Relaxed structures from a DFT study of interstitial H near the interface of HfO2/SiO2 on Si(110)

They can include metastable forms and reference structures, such as a clean host or a free molecule. Learned potentials proposed many of the starting structures, and made any amorphous part.

A periodic cell (H9Hf68O260Si244, charge +1), relaxed in HSE06:
581
Lattice="10.8885 11.549 0 -10.8885 11.549 0 -0.6497 0.8591 35.8661" pbc="T T T"
Si 2.398 5.857 0.191
Si 2.397 17.415 0.189
Si -2.868 5.984 0.329
Si 1.168 7.906 0.331
Si -4.167 7.966 0.272
Si 6.71 7.975 0.273
Si -8.343 9.864 0.263
Si 2.546 9.855 0.264
Si -2.982 10.034 0.334
Si 7.902 10.039 0.337
Si -2.873 17.548 0.304
Si 1.169 19.465 0.336
Si -4.123 15.508 0.361
Si 6.758 15.506 0.38
Si -4.385 11.926 0.523
Si 6.499 11.929 0.53
Si -2.777 13.594 0.514
Si 8.107 13.596 0.533
Si -8.3 13.687 0.479
Si 2.585 13.688 0.481
Si 1.112 15.497 0.549
Si 1.111 3.944 0.554
Si -9.655 11.776 0.571
Si 1.236 11.773 0.565
Si 3.93 5.962 2.092
Si 3.927 17.514 2.092
Si -5.577 7.905 2.192
Si 5.306 7.907 2.194
Si -6.995 9.797 2.231
Si 3.887 9.796 2.236
Si -1.551 5.978 2.309
Si -0.171 7.917 2.295
Si -1.56 9.855 2.268
Si -5.536 15.614 2.28
Si 5.344 15.614 2.29
Si -1.552 17.529 2.289
Si -0.172 19.469 2.296
Si -1.562 21.405 2.27
Si -1.45 2.097 2.432
Si -5.703 11.754 2.402
Si 5.179 11.753 2.406
Si -1.447 13.646 2.419
Si -6.955 13.724 2.385
Si 3.928 13.723 2.389
Si -0.122 0.171 2.46
Si -0.194 4.055 2.459
Si -0.119 11.718 2.455
Si -0.194 15.606 2.453
Si 2.591 5.986 4.119
Si 2.59 17.537 4.119
Si -2.885 5.995 4.232
Si -4.27 7.894 4.171
Si 1.19 7.891 4.215
Si 6.618 7.894 4.168
Si -8.318 9.793 4.203
Si -2.894 9.809 4.21
Si 2.567 9.793 4.207
Si 7.993 9.81 4.211
Si -4.246 11.735 4.243
Si 6.639 11.734 4.245
Si -4.227 15.62 4.23
Si 6.658 15.62 4.237
Si -2.882 17.545 4.219
Si 1.19 19.442 4.215
Si 1.21 4.087 4.314
Si -9.639 11.732 4.311
Si 1.246 11.732 4.31
Si -8.345 13.705 4.273
Si -2.902 13.668 4.258
Si 2.539 13.705 4.276
Si 7.982 13.668 4.266
Si 1.207 15.638 4.311
Si 3.916 5.978 6.095
Si -5.609 7.891 6.104
Si 5.28 7.891 6.101
Si -6.951 9.813 6.13
Si -1.529 9.809 6.143
Si 3.936 9.813 6.131
Si -5.608 11.748 6.147
Si 5.278 11.748 6.149
Si -5.602 15.611 6.135
Si 5.283 15.611 6.14
Si -1.527 17.537 6.144
Si 3.915 17.528 6.096
Si -1.529 21.359 6.142
Si -1.52 2.129 6.181
Si -0.165 4.066 6.223
Si -1.527 5.986 6.152
Si -0.149 7.893 6.153
Si -0.169 11.741 6.163
Si 10.721 11.741 6.162
Si -6.952 13.685 6.158
Si -1.521 13.678 6.177
Si 3.933 13.685 6.16
Si -0.166 15.617 6.221
Si -0.149 19.443 6.152
Si -2.901 5.983 8.05
Si -4.278 7.889 8.035
Si 6.611 7.89 8.03
Si -9.66 11.744 8.029
Si 1.227 11.744 8.029
Si -2.9 17.533 8.044
Si 1.212 4.051 8.141
Si 2.58 5.965 8.065
Si 1.231 7.904 8.061
Si -8.303 9.824 8.065
Si -2.913 9.808 8.061
Si 2.584 9.824 8.065
Si 7.975 9.809 8.059
Si -4.254 11.753 8.063
Si 6.633 11.753 8.063
Si -8.314 13.681 8.074
Si -2.888 13.68 8.104
Si 2.573 13.681 8.076
Si 8.001 13.68 8.107
Si -4.25 15.601 8.06
Si 1.211 15.601 8.14
Si 6.638 15.6 8.063
Si 2.579 17.515 8.065
Si 1.231 19.454 8.06
Si -1.472 5.999 9.907
Si 5.247 7.886 9.95
Si -0.191 11.73 9.865
Si -1.472 17.548 9.904
Si -0.189 23.278 9.865
Si -1.481 2.124 10.012
Si 3.916 5.932 10.029
Si -5.64 7.886 9.957
Si -0.136 7.918 9.965
Si -6.976 9.827 10.028
Si -1.534 9.817 9.969
Si 3.912 9.827 10.027
Si -5.62 11.754 9.973
Si 5.267 11.754 9.973
Si -6.993 13.687 10.02
Si -1.483 13.673 10.011
Si 3.893 13.687 10.023
Si -5.581 15.578 10.001
Si 5.306 15.578 10.003
Si 3.915 17.482 10.029
Si -0.136 19.468 9.964
Si -1.534 21.366 9.966
Si -0.161 4.073 10.069
Si -0.161 15.622 10.068
Si -9.762 11.731 11.747
Si 1.123 11.732 11.748
Si -2.8 6.001 11.796
Si -4.185 7.88 11.786
Si 6.703 7.88 11.775
Si -4.218 11.771 11.846
Si 6.673 11.771 11.842
Si -8.519 13.718 11.847
Si -4.031 15.573 11.796
Si 6.858 15.574 11.796
Si -2.801 17.549 11.79
Si 1.244 7.867 11.873
Si -2.856 9.825 11.928
Si 8.033 9.825 11.925
Si 2.369 13.717 11.851
Si 1.245 19.418 11.872
Si 2.545 5.939 11.983
Si -8.365 9.843 11.963
Si 2.518 9.844 11.959
Si -2.781 13.608 11.974
Si 8.108 13.609 11.972
Si 2.544 17.489 11.982
Si 1.032 4.069 12.121
Si 1.031 15.618 12.121
Si -5.513 15.652 13.521
Si 5.376 15.654 13.519
Si -5.732 11.986 13.598
Si 5.158 11.985 13.591
Si -7.049 13.894 13.59
Si 3.842 13.894 13.592
Si -5.505 8.006 13.687
Si 5.379 8.008 13.67
Si -6.789 9.924 13.738
Si 4.097 9.927 13.725
Si -0.135 11.703 13.693
Si -0.135 23.258 13.69
Si -1.606 5.99 13.797
Si 4.072 6.005 13.792
Si -0.08 7.78 13.777
Si -1.405 9.682 13.827
Si -1.609 17.541 13.793
Si 4.071 17.556 13.79
Si -0.081 19.329 13.774
Si -1.403 21.235 13.823
Si -1.667 1.896 14.1
Si -0.444 3.987 14.138
Si -1.663 13.445 14.101
Si -0.446 15.539 14.137
O 1.227 11.839 14.668
O -9.664 11.854 14.668
H -5.012 12.247 14.845
H 5.877 12.228 14.843
H -2.592 6.2 14.893
H -2.595 17.751 14.889
O -4.553 8.321 14.993
O 6.341 8.339 14.961
O -7.591 14.331 15.12
O 3.303 14.331 15.124
O 0.826 7.801 15.184
O -5.251 15.507 15.19
O 5.64 15.513 15.188
O 0.825 19.343 15.181
O 3.513 5.476 15.285
O -2.149 9.327 15.265
O 3.51 17.026 15.281
O -2.149 20.89 15.262
O -7.05 9.716 15.364
O 3.852 9.724 15.355
O -2.629 13.021 15.401
O 8.252 13.021 15.396
O 0.246 4.225 15.65
O 0.24 15.78 15.65
Si -6.775 15.582 15.83
Si 4.117 15.586 15.83
Si -3.618 9.231 15.933
Si 7.268 9.234 15.921
O -4.041 10.792 16.102
O 6.845 10.793 16.119
Si -9.649 11.524 16.234
Si 1.247 11.523 16.237
O 0.422 10.143 16.398
O 0.418 21.69 16.377
Si 0.926 8.614 16.563
Si -3.265 12.129 16.616
Si 7.62 12.136 16.619
Si 0.915 20.162 16.557
Si -7.459 9.906 16.889
Si 3.443 9.909 16.88
O -8.212 11.342 16.936
O 2.687 11.343 16.933
O -10.401 12.681 17.011
O 0.504 12.693 17.003
Si -0.131 4.495 17.183
O 2.425 8.672 17.17
Si -0.139 16.046 17.184
O 2.407 20.221 17.182
O 7.191 8.493 17.343
O -1.484 5.381 17.35
O -3.684 8.528 17.376
O -6.837 15.467 17.423
O 4.06 15.481 17.422
O -1.497 16.923 17.355
O -4.34 12.961 17.524
O 6.549 12.977 17.526
O -2.104 11.632 17.639
O 8.785 11.649 17.64
O -0.026 8.01 17.692
O -0.057 19.568 17.676
O -0.468 3.162 18.028
O 1.055 5.245 17.996
O -0.474 14.711 18.026
O 1.045 16.797 17.998
O -6.375 9.92 18.092
O 4.525 9.917 18.087
Si 0.47 1.919 18.391
Si 0.482 13.48 18.383
O -3.844 17.426 18.642
Si -2.228 5.758 18.708
O -3.82 5.893 18.665
Si -2.255 17.296 18.706
O -8.957 13.842 19
O 1.937 13.873 18.995
Si -4.362 13.345 19.102
Si 6.531 13.358 19.106
O -1.889 7.332 19.161
Hf -4.012 7.946 19.192
Si -0.387 8 19.241
O -1.913 18.872 19.156
Hf -4.038 19.48 19.16
Si -0.414 19.544 19.225
O -3.578 14.709 19.348
Hf -7.24 15.25 19.327
Hf 3.665 15.286 19.329
O 7.326 14.717 19.358
Hf -1.74 11.134 19.484
Hf 9.115 11.127 19.486
O -0.115 1.013 19.639
Si 1.249 5.532 19.597
Si 4.225 9.479 19.637
O -0.097 12.564 19.627
Si 1.237 17.089 19.599
O -6.098 7.922 19.675
O 4.772 7.904 19.653
Si -6.646 9.498 19.651
O -5.872 13.592 19.744
O 5.023 13.623 19.746
O 2.836 5.565 19.827
O 2.823 17.123 19.831
O 7.706 9.619 19.879
O 0.589 6.969 20.002
O -0.483 9.446 19.963
O -3.13 9.603 19.962
O -3.605 12.16 19.966
O 7.263 12.161 19.971
O 0.578 18.531 19.987
O -0.522 20.978 19.969
O -1.872 4.983 20.083
O -8.134 9.81 20.143
O 2.733 9.795 20.112
O -1.907 16.538 20.095
O 0.592 4.347 20.471
O 0.558 15.929 20.488
O -5.88 16.306 20.505
O 5.028 16.359 20.491
Hf -3.884 4.571 20.718
O -5.621 10.147 20.714
O 5.222 10.119 20.735
Hf -3.904 16.094 20.724
O -4.181 6.745 21.033
Hf 1.638 13.022 21.036
O -4.211 18.261 21.01
Hf -9.284 13.005 21.055
O -7.892 14.484 21.119
O 3.015 14.51 21.115
Hf 4.471 6.629 21.391
Hf 4.496 18.207 21.414
O -1.82 11.312 21.527
O 9.027 11.269 21.53
Hf -3.954 10.79 21.599
Hf 6.906 10.753 21.592
O -7.725 12.029 21.812
O 3.191 12.035 21.768
Hf -0.792 4.594 21.908
Hf -0.807 16.249 21.931
O 3.089 7.963 22.014
O -10.174 11.201 21.984
O 0.746 11.224 21.963
Hf -6.303 13.641 21.962
Hf 4.602 13.656 21.958
O 3.099 19.526 22.042
O -1.388 7.547 22.079
Hf -8.419 9.997 22.14
Hf 2.498 10.001 22.117
O -4.5 14.591 22.069
O 6.388 14.633 22.068
O -1.36 18.959 22.107
Hf -0.871 9.479 22.227
Hf -0.918 20.955 22.224
O -2.787 5.054 22.488
O -2.843 16.568 22.527
O -5.243 11.992 22.643
O 5.659 12.011 22.622
O -3.105 20.741 22.59
O -1.484 2.842 22.701
O -1.449 14.459 22.73
O 0.977 2.178 22.792
O 3.375 5.571 22.779
Hf -3.145 7.134 22.829
O -3.07 9.333 22.78
O 1.029 13.722 22.792
O 3.409 17.142 22.791
Hf -3.183 18.657 22.813
O 0.955 8.795 22.922
O 0.933 20.319 22.927
O 0.46 5.58 22.961
O 0.529 17.102 22.994
O -5.267 7.434 23.107
O 5.585 7.368 23.107
Hf 10.117 12.404 23.219
Hf -0.708 12.479 23.189
Hf 1.767 6.975 23.429
Hf 1.779 18.531 23.455
O 3.774 10.012 23.749
O -7.132 14.428 23.714
O 3.755 14.443 23.708
O -7.129 10.02 23.771
O -2.661 12.481 23.825
Hf -3.327 14.446 23.759
Hf 7.554 14.414 23.764
O -0.966 10.566 23.906
O 8.208 12.482 23.884
O -1.1 22.022 23.884
O -4.92 16.191 24.466
O 5.964 16.226 24.452
Hf -6.885 16.389 24.514
Hf 4.003 16.375 24.517
Hf -6.037 8.482 24.622
Hf 4.86 8.479 24.612
O 6.261 10.111 24.617
Hf -5.999 11.686 24.574
Hf 4.942 11.664 24.562
O -2.56 6.57 24.726
O -4.675 10.141 24.748
Hf -9.023 13.866 24.705
Hf 1.909 13.86 24.723
O 3.313 7.099 24.825
O -4.815 13.367 24.835
O 6.033 13.402 24.812
O -2.575 18.246 24.756
O 3.327 18.657 24.847
O -10.723 12.712 24.994
O 0.168 12.786 24.993
Hf -2.636 10.59 25.133
O 2.074 4.292 25.232
O -7.826 12.349 25.242
O 3.106 12.323 25.242
O 0.683 6.816 25.343
O 2.083 15.833 25.256
Hf 8.252 10.531 25.39
O 0.679 18.355 25.364
O -2.964 3.486 25.656
O -2.957 15.048 25.663
O -1.543 9.058 25.803
Hf -3.778 5.411 26.021
O -5.025 7.106 26.009
Hf -3.754 16.987 26.024
O -5.043 18.62 25.997
O -1.237 20.736 25.984
Hf -1.134 7.253 26.083
Hf -1.108 18.866 26.118
O -1.96 11.894 26.396
O 8.86 12.023 26.461
O 3.886 5.406 26.645
O -6.451 9.217 26.606
O 4.485 9.222 26.584
O -5.777 11.79 26.637
O 5.212 11.79 26.622
O 3.9 16.946 26.65
Hf 1.753 5.681 26.774
Hf -4.48 13.904 26.759
Hf 6.433 13.853 26.759
Hf 1.743 17.216 26.797
O -9.33 13.643 26.87
O 1.602 13.608 26.876
Hf -11.032 12.093 27.042
Hf -0.098 12.085 27.01
O 7.336 9.871 27.069
O -3.531 10.01 27.212
O -6.496 14.118 27.231
O 4.4 14.094 27.226
O -2.342 6.12 27.328
O -2.321 17.676 27.329
O 1.692 10.834 27.359
O -9.19 10.855 27.359
Hf -7.719 12.387 27.401
Hf 3.232 12.351 27.407
O -4.663 15.817 27.439
O 6.229 15.778 27.434
Hf -6.461 7.312 27.456
Hf 4.44 7.342 27.456
O 0.126 4.732 27.564
O 2.418 7.532 27.606
O 0.134 16.239 27.572
O 2.417 19.076 27.607
H -2.743 10.19 27.732
Hf -5.372 10.243 27.938
Hf 5.692 10.216 27.912
O -0.199 7.499 27.952
O -0.163 18.987 27.99
Hf 1.116 9.034 28.282
Hf 1.089 20.596 28.266
O -4.031 13.038 28.446
O -0.454 13.323 28.43
Hf 4.394 15.726 28.436
Hf -6.512 15.756 28.436
O -0.462 1.798 28.459
O 2.437 4.563 28.457
O -0.544 10.438 28.47
O 6.815 13.071 28.503
O 2.451 16.091 28.461
O -0.512 22.031 28.482
Hf 1.002 3.078 28.701
Hf 1.022 14.597 28.697
O -5.613 8.523 28.929
O 5.316 8.511 28.926
Hf -1.15 5.704 28.989
O -6.691 11.416 29.02
O 4.257 11.434 29.01
Hf -1.132 17.232 28.991
O -6.006 17.627 29.031
O 4.904 17.615 29.026
O -8.294 13.4 29.265
O 2.605 13.378 29.266
O -2.646 4.632 29.735
O -2.766 11.275 29.745
O 8.051 11.259 29.746
O -2.648 16.177 29.729
Si -1.278 10.679 29.912
Si -3.567 12.668 29.942
Si -1.351 22.201 29.87
Si 7.301 12.673 29.981
O 0.172 4.377 30.129
O 1.751 8.962 30.079
O 0.179 15.89 30.129
O 1.75 20.524 30.055
O 4.667 14.847 30.331
O -6.219 14.85 30.326
O -1.559 20.723 30.385
O -1.499 9.241 30.52
O -1.194 6.774 30.642
Hf -5.532 7.24 30.634
Hf 5.361 7.245 30.635
Hf -6.814 12.718 30.597
Hf 4.085 12.686 30.593
O -2.589 13.747 30.6
O 8.313 13.744 30.609
O -1.175 18.281 30.664
O -0.336 11.577 30.846
O -4.887 12.422 30.832
O -3.668 7.689 30.93
O 6.007 12.451 30.909
O -0.436 23.069 30.87
O -3.663 19.172 30.988
Si -2.728 3.739 31.07
Si -2.728 15.291 31.067
Si -2.109 7.946 31.239
Si -2.098 19.469 31.221
O -6.902 8.406 31.374
O 3.995 8.409 31.388
Si 2.402 8.494 31.505
Si 2.393 20.061 31.485
O 0.426 2.342 31.618
Si 0.043 3.921 31.701
O 0.466 13.906 31.685
Si 0.051 15.476 31.712
Si -5.699 15.606 31.726
Si 5.19 15.6 31.727
O -6.036 17.156 31.699
O 4.866 17.156 31.7
O 1.804 7.048 31.914
O -4.106 15.443 31.883
O 6.784 15.44 31.884
O 1.784 18.627 31.912
O -1.509 4.084 32.102
O -7.585 11.812 32.14
O 3.305 11.773 32.135
Si -11.099 12.477 32.134
O -1.507 15.622 32.1
Si -0.166 12.484 32.16
O 1.994 21.105 32.635
O 1.1 4.674 32.654
O 1.99 9.524 32.662
O 1.096 16.253 32.655
O -2.011 8.256 32.818
O -6.468 14.668 32.823
O 4.419 14.679 32.834
O -1.937 19.872 32.777
O -1.578 12.651 32.924
O 9.294 12.682 32.935
Si -8.603 11.054 33.148
O -10.01 11.832 33.115
O 0.895 11.809 33.148
Si 1.289 6.207 33.184
Si 2.301 11.026 33.16
Si 1.282 17.783 33.185
O -0.185 6.631 33.649
O -0.188 18.196 33.672
Si -1.326 7.647 34.123
Si -1.322 19.238 34.106
O 2.265 6.419 34.476
Si -1.92 12.695 34.502
Si 8.965 12.707 34.513
Si -6.531 14.617 34.458
Si 4.358 14.624 34.465
O 2.267 17.992 34.473
O -8.145 10.937 34.705
O 2.766 10.915 34.717
H -5.716 8.783 34.946
H 5.162 8.797 34.947
O -2.712 11.331 34.888
O 8.171 11.341 34.893
O -2.738 14.037 34.916
O 8.154 14.048 34.938
O -8.071 14.626 34.939
O 2.816 14.631 34.944
O -2.466 18.436 34.91
O -2.432 6.827 34.96
O -0.637 8.818 35.002
O -5.848 13.248 35.002
O 5.04 13.255 35.009
O -5.764 15.963 34.954
O 5.122 15.97 34.967
O -0.637 20.392 35.009
O -0.508 1.241 35.242
O -0.51 12.795 35.239
H -0.477 4.63 35.277
H -0.48 16.183 35.275
